Relaxed structures from a DFT study of Mn on Si's site in Si (Fd-3m)

They can include metastable forms and reference structures, such as a clean host or a free molecule. Learned potentials proposed many of the starting structures, and made any amorphous part.

A periodic cell (MnSi255, charge -2, net moment 5 μB), relaxed in HSE06:
256
Lattice="-10.8781 10.8781 10.8781 10.8781 -10.8781 10.8781 10.8781 10.8781 -10.8781" pbc="T T T"
Si 9.518 9.519 -9.52
Si 10.886 8.167 -8.158
Si 8.158 10.878 -8.158
Si 9.53 6.811 -6.799
Si 6.798 9.517 -6.799
Si 5.441 5.435 -5.436
Si 10.88 5.442 -5.437
Si 8.161 8.16 -5.437
Si 4.069 4.099 -4.059
Si 9.518 4.079 -4.079
Si 6.798 6.799 -4.079
Si 12.237 6.799 -4.075
Si 4.078 9.517 -4.08
Si 9.518 9.518 -4.075
Si 6.786 12.237 -4.091
Si 4.079 14.961 -4.079
Si 5.441 2.722 -2.723
Si 10.879 2.721 -2.716
Si 8.161 5.442 -2.716
Si 13.601 5.421 -2.737
Si 2.723 5.456 -2.702
Si 5.44 8.16 -2.716
Si 10.886 8.167 -2.709
Si 2.719 10.878 -2.719
Si 8.14 10.882 -2.737
Si 5.436 13.6 -2.722
Si 2.715 16.3 -2.702
Si 14.956 1.361 -1.359
Si 6.798 4.079 -1.359
Si 12.237 4.083 -1.359
Si 9.521 6.802 -1.356
Si 14.947 6.779 -1.379
Si 1.358 9.519 -1.359
Si 6.802 9.518 -1.359
Si 4.08 12.237 -1.359
Si 9.498 12.228 -1.379
Si 9.53 1.359 -1.347
Si 4.078 6.811 -1.347
Si 1.36 14.945 -1.347
Si 10.886 0 0.009
Si 16.308 0 0.009
Si 2.72 2.719 -0.004
Si 8.161 2.721 0.002
Si 13.598 2.724 0.001
Si 0.001 5.436 -0.002
Si 5.44 5.442 0.002
Si 10.886 5.449 0.009
Si 2.719 8.167 0.009
Si 8.168 8.167 0.009
Si 5.443 10.879 0.001
Si 2.719 13.589 0.009
Si -0.003 16.314 0.002
Si 4.075 -1.356 1.357
Si 9.518 -1.362 1.361
Si 14.953 -1.363 1.364
Si 1.363 1.356 1.357
Si 6.797 1.359 1.359
Si 12.241 1.363 1.364
Si 17.676 1.361 1.361
Si -1.348 4.067 1.361
Si 4.078 4.078 1.359
Si 9.518 4.083 1.36
Si 14.956 4.087 1.361
Si 1.357 6.799 1.361
Si 6.802 6.799 1.36
Si 12.241 6.82 1.364
Si 4.082 9.522 1.364
Si 9.539 9.522 1.364
Si 1.356 12.234 1.364
Si 6.806 12.237 1.361
Si 4.08 14.957 1.361
Si 1.36 17.677 1.359
Si 5.43 -2.711 2.72
Si 2.719 0 2.72
Si 8.158 0 2.72
Si 13.597 0 2.72
Si 0.008 2.711 2.72
Si 5.43 2.711 2.72
Si 10.878 2.724 2.721
Si 16.316 2.724 2.719
Si -2.703 5.421 2.716
Si 2.719 5.439 2.72
Si 8.14 5.421 2.724
Si 13.597 5.451 2.72
Si -0.005 8.159 2.719
Si 5.443 8.159 2.721
Si 2.719 10.878 2.72
Si 8.17 10.878 2.72
Si -0.005 13.597 2.721
Si 5.443 13.597 2.719
Si -2.703 16.335 2.724
Si 2.719 16.317 2.72
Si 10.865 8.146 2.751
Si 4.078 -4.079 4.081
Si 1.363 -1.356 4.083
Si 6.798 -1.359 4.081
Si 12.241 -1.363 4.076
Si -1.36 1.359 4.081
Si 4.075 1.356 4.083
Si 9.518 1.361 4.079
Si 14.953 1.363 4.076
Si -4.08 4.083 4.08
Si 1.36 4.078 4.081
Si 6.786 4.067 4.079
Si 12.238 4.087 4.079
Si -1.364 6.799 4.08
Si 4.08 6.799 4.079
Si 9.498 6.779 4.07
Si 1.356 9.522 4.076
Si 6.806 9.519 4.079
Si 12.193 9.474 4.124
Si -1.368 12.237 4.079
Si 4.082 12.234 4.076
Si -4.06 14.977 4.07
Si 1.358 14.957 4.079
Si 2.72 -2.719 5.444
Si 8.161 -2.722 5.438
Si 13.598 -2.724 5.439
Si 0 0.001 5.444
Si 5.438 -0.002 5.444
Si 10.886 0 5.431
Si 16.308 0 5.431
Si -2.723 2.721 5.438
Si 2.718 2.719 5.444
Si 8.155 2.717 5.442
Si 13.596 2.724 5.439
Si -0.003 5.442 5.437
Si 5.436 5.436 5.441
Si 10.875 5.443 5.442
Si -2.73 8.167 5.431
Si 2.719 8.167 5.431
Si 8.162 8.156 5.442
Si -0.005 10.879 5.439
Si 5.443 10.877 5.439
Si -2.724 13.6 5.442
Si 2.719 13.589 5.431
Si 13.566 8.146 5.452
Si 10.865 10.847 5.452
Si -5.427 10.909 5.452
Si 6.798 -4.079 6.799
Si 12.237 -4.083 6.799
Si 4.078 -1.359 6.807
Si 9.53 -1.359 6.787
Si 1.36 1.359 6.807
Si 6.798 1.36 6.803
Si 12.238 1.361 6.799
Si -1.36 4.079 6.799
Si 4.079 4.079 6.803
Si 9.518 4.079 6.799
Si -4.084 6.802 6.796
Si 1.36 6.811 6.787
Si 6.798 6.799 6.799
Si 12.247 6.779 6.819
Si -1.364 9.518 6.799
Si 4.08 9.519 6.799
Si 9.498 9.528 6.819
Si -4.06 12.228 6.819
Si 1.357 12.237 6.799
Si 6.802 12.238 6.799
Si 4.078 14.945 6.787
Si 8.176 -0.004 8.141
Si 2.715 5.457 8.141
Si -5.448 8.167 8.149
Si 8.161 -5.442 8.156
Si 5.441 -2.722 8.163
Si 10.879 -2.722 8.156
Si 2.719 0 8.171
Si -0.003 2.722 8.163
Si 5.43 2.711 8.169
Si 10.875 2.717 8.162
Si -2.723 5.442 8.156
Si 8.155 5.436 8.162
Si -0.003 8.16 8.156
Si 5.436 8.156 8.162
Si 10.875 8.156 8.155
Si -2.703 10.882 8.176
Si 2.719 10.878 8.159
Si 8.14 10.874 8.177
Si 5.44 13.596 8.156
Si 6.798 -6.799 9.519
Si 12.237 -6.8 9.515
Si 9.518 -4.079 9.519
Si 1.363 -1.356 9.54
Si 6.818 -1.35 9.499
Si 4.075 1.356 9.54
Si 9.514 1.36 9.519
Si -4.08 4.079 9.519
Si 1.369 4.099 9.499
Si 6.794 4.075 9.523
Si -6.799 6.799 9.515
Si -1.36 6.799 9.519
Si 4.079 6.795 9.519
Si 9.518 6.799 9.519
Si -4.081 9.518 9.515
Si 1.36 9.517 9.519
Si 6.786 9.519 9.531
Si -6.8 12.237 9.511
Si 8.161 -8.161 10.877
Si 5.441 -5.435 10.876
Si 2.75 -2.732 10.866
Si 8.154 -2.722 10.876
Si -0.013 0.031 10.866
Si 5.451 -0.031 10.866
Si 10.873 -0.002 10.879
Si -2.716 2.722 10.876
Si 2.687 2.732 10.866
Si 8.148 2.711 10.887
Si -5.442 5.442 10.877
Si -0.003 5.435 10.876
Si 5.43 5.429 10.887
Si -8.161 8.159 10.874
Si -2.723 8.16 10.877
Si 2.717 8.154 10.879
Si 8.155 8.156 10.881
Si -5.441 10.879 10.874
Si 6.818 -4.099 12.248
Si 4.123 -1.404 12.194
Si 9.51 -1.359 12.239
Si 1.315 1.404 12.194
Si 6.777 1.356 12.242
Si -1.38 4.099 12.248
Si 4.075 4.058 12.242
Si 9.514 4.079 12.238
Si -4.092 6.811 12.239
Si 1.36 6.791 12.239
Si 6.798 6.795 12.238
Si 5.451 -2.732 13.567
Mn 2.719 0 13.598
Si 8.146 0 13.598
Si -0.013 2.732 13.567
Si 5.451 2.732 13.63
Si 2.719 5.427 13.598
Si -2.738 5.456 13.594
Si 0 8.154 13.597
Si 5.438 8.154 13.6
Si 4.075 -4.058 14.954
Si 6.777 -1.356 14.954
Si -1.339 1.356 14.954
Si 4.123 1.404 15.002
Si -4.076 4.079 14.958
Si 1.363 4.058 14.954
Si -1.36 6.795 14.958
Si 4.078 6.791 14.957
Si 5.43 -5.429 16.309
Si -2.71 2.711 16.309
Si 2.75 2.732 16.33
Si -5.438 5.436 16.316
Si 0.008 5.429 16.309
Si 4.075 -1.356 17.656
Si 1.363 1.356 17.656
Si -1.357 4.075 17.674
Si 2.719 0 19.026
Si 0.008 2.711 19.027
Si 1.36 -1.359 20.389
Si -1.36 1.36 20.393
Si 0 -0.002 21.752

A periodic cell (MnSi255, charge +1, net moment 2 μB), relaxed in DD-r2SCAN (8.5% exact exchange):
256
Lattice="-10.8755 10.8755 10.8755 10.8755 -10.8755 10.8755 10.8755 10.8755 -10.8755" pbc="T T T"
Si 9.515 9.517 -9.515
Si 10.875 8.157 -8.157
Si 8.156 10.876 -8.156
Si 9.517 6.799 -6.796
Si 6.796 9.517 -6.797
Si 6.797 14.951 -6.796
Si 8.154 8.156 -5.439
Si 13.592 8.156 -5.439
Si 5.436 10.874 -5.438
Si 10.874 10.875 -5.439
Si 5.44 16.308 -5.434
Si 4.082 4.088 -4.068
Si 9.516 4.079 -4.077
Si 6.797 6.798 -4.077
Si 12.234 6.796 -4.081
Si 4.077 9.517 -4.078
Si 9.514 9.516 -4.081
Si 6.794 12.236 -4.08
Si 4.077 14.951 -4.077
Si 5.435 2.717 -2.716
Si 16.31 2.719 -2.717
Si 2.713 5.443 -2.713
Si 8.154 5.436 -2.72
Si 13.588 5.433 -2.723
Si 5.434 8.156 -2.72
Si 10.871 8.153 -2.724
Si 2.718 10.876 -2.718
Si 8.15 10.871 -2.724
Si 5.437 13.592 -2.717
Si 2.723 16.308 -2.713
Si 4.078 1.36 -1.354
Si 9.517 1.361 -1.357
Si 14.952 1.358 -1.359
Si 1.358 4.08 -1.356
Si 6.797 4.079 -1.358
Si 12.234 4.075 -1.36
Si 4.078 6.799 -1.357
Si 9.514 6.797 -1.36
Si 14.957 6.788 -1.369
Si 1.359 9.517 -1.359
Si 6.793 9.516 -1.36
Si 4.076 12.234 -1.359
Si 9.505 12.24 -1.369
Si 1.357 14.952 -1.357
Si -0.002 0.001 0.003
Si 5.437 -0.001 0.003
Si 10.875 -0.001 0.001
Si 16.311 0.001 0.001
Si 2.717 2.72 0.003
Si 8.154 2.717 0
Si 13.593 2.717 0
Si -0.002 5.439 0.003
Si 5.434 5.436 0
Si 10.871 5.432 -0.003
Si 16.31 5.436 0.002
Si 13.577 8.143 -0.013
Si 2.716 8.157 0.001
Si 8.15 8.153 -0.003
Si 0.001 10.876 0
Si 5.434 10.875 0
Si 10.861 10.859 -0.013
Si 2.719 13.594 0.001
Si 8.153 13.593 0.002
Si 0.001 16.315 0
Si 4.077 -1.359 1.36
Si 9.515 -1.358 1.36
Si 14.953 -1.359 1.36
Si 1.358 1.359 1.36
Si 6.796 1.359 1.361
Si 12.234 1.359 1.36
Si 17.672 1.358 1.36
Si -1.358 4.076 1.359
Si 4.077 4.078 1.361
Si 9.514 4.075 1.36
Si 14.953 4.074 1.359
Si 1.359 6.797 1.36
Si 6.793 6.796 1.36
Si 12.233 6.785 1.36
Si -1.356 9.516 1.359
Si 4.077 9.516 1.36
Si 9.503 9.516 1.36
Si 1.359 12.235 1.36
Si 6.791 12.236 1.359
Si -1.357 14.955 1.36
Si 4.076 14.954 1.36
Si 1.359 17.673 1.361
Si 5.436 -2.718 2.721
Si 10.874 -2.717 2.72
Si 16.313 -2.717 2.719
Si 2.718 0 2.719
Si 8.156 0 2.719
Si 13.593 0 2.719
Si 0 2.718 2.721
Si 5.436 2.718 2.718
Si 10.874 2.717 2.719
Si 16.313 2.717 2.72
Si -2.715 5.433 2.724
Si 2.718 5.438 2.719
Si 8.15 5.433 2.714
Si 13.593 5.43 2.719
Si 10.861 8.143 2.703
Si 0.001 8.156 2.72
Si 5.434 8.156 2.719
Si -2.712 10.876 2.719
Si 2.718 10.876 2.719
Si 8.148 10.876 2.719
Si 0.001 13.595 2.719
Si 5.434 13.595 2.72
Si -2.715 16.318 2.714
Si 2.718 16.313 2.719
Si 4.077 -4.078 4.078
Si 9.514 -4.075 4.079
Si 14.953 -4.074 4.079
Si 1.358 -1.359 4.078
Si 6.796 -1.359 4.078
Si 12.234 -1.359 4.079
Si -1.361 1.359 4.078
Si 4.077 1.359 4.078
Si 9.515 1.358 4.078
Si 14.953 1.359 4.079
Si 1.359 4.078 4.078
Si 6.794 4.076 4.08
Si 12.233 4.074 4.079
Si -1.357 6.796 4.079
Si 4.076 6.797 4.078
Si 9.505 6.788 4.083
Si 14.953 6.785 4.079
Si -4.068 9.516 4.079
Si 1.359 9.516 4.079
Si 6.791 9.516 4.079
Si 12.175 9.457 4.138
Si -1.356 12.236 4.079
Si 4.077 12.235 4.079
Si 9.503 12.235 4.079
Si -4.07 14.964 4.083
Si 1.359 14.954 4.078
Si 6.793 14.955 4.079
Si 5.434 -5.436 5.439
Si 10.871 -5.432 5.442
Si 16.31 -5.436 5.437
Si 8.154 -2.717 5.439
Si 13.592 -2.717 5.439
Si 5.437 0.001 5.436
Si 10.875 0.001 5.437
Si -2.719 2.717 5.439
Si 2.718 2.72 5.436
Si 8.157 2.719 5.436
Si 13.594 2.717 5.439
Si 0.001 5.436 5.439
Si 5.437 5.439 5.436
Si 10.876 5.436 5.437
Si -2.714 8.153 5.442
Si 2.719 8.158 5.437
Si 8.153 8.158 5.437
Si 0.001 10.875 5.439
Si 5.434 10.876 5.439
Si -2.718 13.593 5.437
Si 2.716 13.594 5.437
Si 8.15 13.598 5.442
Si -0.002 16.312 5.436
Si -5.425 10.86 5.452
Si 9.514 -6.797 6.798
Si 6.797 -4.079 6.797
Si 12.234 -4.075 6.799
Si 4.078 -1.36 6.793
Si 9.517 -1.361 6.795
Si 1.358 1.36 6.793
Si 6.797 1.36 6.794
Si 12.234 1.358 6.798
Si -1.361 4.079 6.796
Si 4.077 4.08 6.794
Si 9.514 4.077 6.798
Si -4.079 6.797 6.798
Si 1.357 6.799 6.795
Si 6.795 6.797 6.798
Si 12.229 6.788 6.807
Si -6.798 9.516 6.809
Si -1.357 9.516 6.799
Si 4.076 9.517 6.798
Si 9.505 9.511 6.807
Si -4.07 12.24 6.807
Si 1.359 12.234 6.798
Si 6.793 12.235 6.799
Si 4.078 14.952 6.796
Si 2.718 0 8.149
Si 10.871 -8.153 8.163
Si 8.154 -5.436 8.158
Si 5.435 -2.717 8.155
Si 10.874 -2.717 8.159
Si 8.161 0.005 8.152
Si 0.001 2.717 8.155
Si 5.44 2.723 8.151
Si 10.876 2.719 8.156
Si -2.719 5.436 8.158
Si 2.723 5.443 8.152
Si 8.157 5.439 8.156
Si -5.435 8.153 8.163
Si 0.001 8.156 8.159
Si 5.437 8.159 8.156
Si 10.876 8.158 8.159
Si -8.158 10.876 8.165
Si -2.715 10.871 8.162
Si 2.718 10.876 8.157
Si 8.15 10.88 8.162
Si -0.002 13.592 8.156
Si 9.514 -9.516 9.52
Si 6.797 -6.798 9.516
Si 9.516 -4.079 9.516
Si 1.358 -1.36 9.505
Si 6.806 -1.364 9.507
Si 4.078 1.36 9.505
Si 9.518 1.36 9.515
Si -4.08 4.079 9.516
Si 1.354 4.088 9.507
Si 6.797 4.079 9.516
Si -6.798 6.796 9.52
Si -1.361 6.798 9.516
Si 4.077 6.8 9.515
Si 9.514 6.797 9.518
Si -9.518 9.516 9.521
Si -4.078 9.516 9.52
Si 1.359 9.517 9.516
Si 6.794 9.515 9.519
Si 8.154 -8.156 10.878
Si 8.158 -2.717 10.878
Si 5.45 0.016 10.862
Si 2.734 2.732 10.862
Si 8.161 2.723 10.872
Si -5.438 5.436 10.878
Si 0.001 5.44 10.878
Si 5.44 5.443 10.872
Si -8.157 8.156 10.878
Si -2.719 8.156 10.878
Si 2.718 8.159 10.875
Si 8.157 8.159 10.875
Si 6.806 -4.088 12.231
Si 4.135 -1.418 12.177
Si 1.3 1.418 12.177
Si 6.808 1.36 12.235
Si -1.37 4.088 12.231
Si 4.078 4.09 12.235
Si -4.082 6.799 12.234
Si 1.358 6.802 12.235
Si 6.797 6.8 12.235
Si 5.45 -2.732 13.611
Mn 2.718 0 13.595
Si -0.014 2.732 13.611
Si 5.45 2.732 13.579
Si -2.725 5.443 13.6
Si 2.718 5.446 13.595
Si 4.136 1.418 15.013
Si 1.358 4.09 14.955
Si 2.734 -2.732 16.327
Si -0.015 0.016 16.327
Si 2.702 2.732 16.327
Si 1.358 1.36 17.685

A periodic cell (MnSi255, net moment 3 μB), relaxed in DD-r2SCAN (8.5% exact exchange):
256
Lattice="-10.8755 10.8755 10.8755 10.8755 -10.8755 10.8755 10.8755 10.8755 -10.8755" pbc="T T T"
Si 9.522 9.519 -9.518
Si 10.883 8.163 -8.157
Si 8.162 10.875 -8.156
Si 9.526 6.809 -6.795
Si 6.802 9.519 -6.795
Si 6.803 14.941 -6.795
Si 10.875 5.439 -5.437
Si 5.439 5.451 -5.436
Si 8.162 8.162 -5.434
Si 5.443 10.875 -5.432
Si 5.443 16.293 -5.431
Si 4.078 4.11 -4.06
Si 6.8 6.805 -4.075
Si 12.235 6.796 -4.074
Si 4.08 9.519 -4.073
Si 9.522 9.517 -4.071
Si 6.806 12.232 -4.069
Si 4.08 14.941 -4.071
Si 8.156 5.439 -2.719
Si 13.591 5.417 -2.732
Si 2.716 5.459 -2.705
Si 5.441 8.162 -2.713
Si 10.88 8.158 -2.709
Si 2.718 10.875 -2.713
Si 8.169 10.876 -2.706
Si 5.442 13.588 -2.712
Si 2.721 16.292 -2.705
Si 6.795 4.077 -1.363
Si 12.232 4.065 -1.366
Si 17.675 4.07 -1.363
Si 9.518 6.794 -1.357
Si 14.953 6.765 -1.377
Si 1.357 9.519 -1.353
Si 6.804 9.517 -1.353
Si 4.08 12.231 -1.353
Si 4.077 17.671 -1.363
Si 4.08 6.809 -1.349
Si 1.357 14.942 -1.349
Si 2.719 2.721 -0.003
Si 8.149 2.712 -0.004
Si 13.594 2.711 -0.004
Si -0.001 5.436 -0.001
Si 5.438 5.439 0
Si 10.869 5.417 -0.006
Si 16.314 5.424 -0.002
Si 13.587 8.108 -0.02
Si 2.717 8.163 0.008
Si 8.166 8.158 0.005
Si -0.005 10.876 0.005
Si 5.442 10.875 0.005
Si 2.719 13.588 0.008
Si -0.001 16.312 0
Si 2.718 19.03 -0.003
Si 4.073 -1.358 1.357
Si 9.511 -1.356 1.357
Si 14.956 -1.356 1.357
Si 1.364 1.358 1.357
Si 6.79 1.356 1.357
Si 12.232 1.356 1.357
Si 17.677 1.356 1.357
Si -1.35 4.066 1.358
Si 4.077 4.079 1.358
Si 9.509 4.065 1.357
Si 14.955 4.066 1.358
Si 1.358 6.796 1.36
Si 6.801 6.796 1.36
Si 12.228 6.766 1.354
Si 4.081 9.517 1.364
Si 9.53 9.516 1.368
Si 1.356 12.233 1.364
Si 6.802 12.236 1.362
Si 4.079 14.954 1.36
Si 1.359 17.672 1.358
Si 5.43 -2.713 2.72
Si 10.871 -2.711 2.719
Si 16.316 -2.711 2.719
Si 2.718 0 2.719
Si 8.151 0 2.719
Si 13.594 0 2.719
Si 0.007 2.713 2.72
Si 5.43 2.713 2.718
Si 10.871 2.711 2.719
Si 16.316 2.711 2.719
Si -2.706 5.417 2.722
Si 2.718 5.438 2.719
Si 8.142 5.417 2.717
Si 13.594 5.42 2.719
Si 10.855 8.107 2.712
Si -0.004 8.155 2.719
Si 5.441 8.155 2.72
Si 2.718 10.875 2.719
Si 8.164 10.875 2.719
Si -0.004 13.596 2.72
Si 5.441 13.596 2.719
Si -2.706 16.334 2.717
Si 2.718 16.313 2.719
Si 4.077 -4.079 4.08
Si 9.509 -4.065 4.081
Si 14.955 -4.066 4.08
Si 1.364 -1.358 4.081
Si 6.79 -1.356 4.081
Si 12.232 -1.356 4.081
Si -1.354 1.356 4.081
Si 4.073 1.358 4.081
Si 9.511 1.356 4.081
Si 14.956 1.356 4.081
Si 1.359 4.079 4.08
Si 6.786 4.066 4.08
Si 12.233 4.066 4.08
Si -1.364 6.796 4.078
Si 4.079 6.796 4.078
Si 9.498 6.765 4.078
Si 14.959 6.766 4.085
Si 12.227 9.398 4.086
Si 1.356 9.517 4.074
Si 6.802 9.515 4.076
Si -1.365 12.236 4.076
Si 4.081 12.233 4.074
Si -4.061 14.986 4.078
Si 1.358 14.954 4.078
Si 5.438 -5.439 5.438
Si 10.869 -5.418 5.444
Si 2.719 -2.721 5.441
Si 8.149 -2.712 5.442
Si 13.594 -2.711 5.442
Si 0.005 -0.001 5.443
Si 5.432 0 5.443
Si 10.869 0 5.444
Si -2.712 2.712 5.442
Si 2.718 2.721 5.441
Si 8.151 2.713 5.442
Si 13.594 2.711 5.442
Si -0.001 5.439 5.438
Si 5.438 5.436 5.439
Si 10.873 5.424 5.44
Si -2.729 8.158 5.433
Si 2.719 8.163 5.43
Si 8.163 8.153 5.432
Si -0.005 10.875 5.433
Si 5.442 10.876 5.433
Si -2.726 13.598 5.432
Si 2.717 13.588 5.43
Si 13.6 8.107 5.458
Si 9.518 -6.794 6.795
Si 6.795 -4.078 6.801
Si 12.232 -4.065 6.804
Si 4.075 -1.361 6.803
Si 9.507 -1.357 6.806
Si 1.361 1.361 6.803
Si 6.79 1.358 6.804
Si 12.232 1.356 6.802
Si -1.358 4.077 6.801
Si 4.077 4.08 6.801
Si 9.512 4.07 6.801
Si -4.081 6.794 6.795
Si 1.357 6.809 6.787
Si 6.8 6.798 6.796
Si 12.234 6.765 6.815
Si -1.367 9.517 6.791
Si 4.08 9.519 6.791
Si 9.534 9.516 6.779
Si -4.097 12.235 6.779
Si 1.357 12.231 6.791
Si 6.804 12.234 6.791
Si 4.08 14.942 6.787
Si -1.363 14.953 6.796
Si 2.721 5.459 8.143
Si -5.443 8.158 8.147
Si 5.442 8.163 8.15
Si -2.732 10.876 8.144
Si 8.169 10.875 8.144
Si -0.005 13.588 8.15
Si 8.156 -5.439 8.157
Si 5.432 -2.722 8.163
Si 10.871 -2.712 8.164
Si 2.718 0 8.164
Si 8.143 -0.001 8.17
Si 0.005 2.722 8.163
Si 5.432 2.717 8.166
Si 10.871 2.713 8.162
Si -2.719 5.439 8.157
Si 8.156 5.437 8.157
Si -0.004 8.162 8.151
Si 10.881 8.153 8.15
Si 2.718 10.875 8.151
Si -5.444 13.598 8.15
Si 5.441 13.589 8.151
Si 12.235 -6.796 9.512
Si 9.512 -4.078 9.518
Si 1.367 -1.36 9.53
Si 6.778 -1.359 9.534
Si -1.342 1.359 9.534
Si 4.07 1.359 9.53
Si 9.508 1.358 9.523
Si -4.076 4.077 9.518
Si 1.359 4.11 9.498
Si 6.794 4.081 9.519
Si -1.363 6.805 9.513
Si 4.08 6.81 9.509
Si 9.517 6.798 9.513
Si -4.085 9.517 9.509
Si 1.357 9.519 9.511
Si 6.806 9.519 9.507
Si -6.8 12.236 9.511
Si -1.369 12.232 9.507
Si 4.08 12.231 9.511
Si 8.162 -8.162 10.872
Si 8.149 -2.722 10.881
Si 0.036 0.01 10.912
Si 5.401 -0.01 10.912
Si -2.713 2.722 10.881
Si 8.147 2.717 10.88
Si 2.725 2.768 10.855
Si -5.438 5.439 10.875
Si -0.002 5.451 10.874
Si 5.443 5.458 10.869
Si -2.725 8.162 10.872
Si 2.718 8.164 10.872
Si 8.163 8.163 10.871
Si -10.871 10.876 10.871
Si -5.443 10.875 10.871
Si -0.006 10.875 10.87
Si 5.443 10.875 10.87
Si 6.814 -4.11 12.235
Si 4.085 -1.477 12.228
Si 9.51 -1.361 12.237
Si 6.782 1.359 12.243
Si 1.352 1.477 12.228
Si -1.378 4.11 12.235
Si 4.084 4.11 12.229
Si 9.512 4.08 12.235
Si -4.089 6.809 12.233
Si 1.357 6.81 12.234
Si 6.803 6.81 12.233
Si 5.457 -2.768 13.601
Mn 2.718 0 13.595
Si 8.149 0 13.595
Si -0.021 2.768 13.601
Si 5.457 2.768 13.588
Si -2.733 5.459 13.597
Si 2.718 5.456 13.595
Si 6.782 -1.36 14.946
Si -1.346 1.359 14.946
Si 4.085 1.477 14.961
Si -4.075 4.08 14.954
Si 1.353 4.11 14.96
Si 0.036 -0.01 16.277
Si 5.401 0.01 16.277
Si -2.71 2.717 16.309
Si 2.712 2.768 16.333
Si 4.07 -1.36 17.659
Si 1.367 1.359 17.659
Si 2.718 0 19.025
Si 0.004 2.717 19.023
Si 1.361 -1.361 20.386
Si -1.354 1.358 20.385
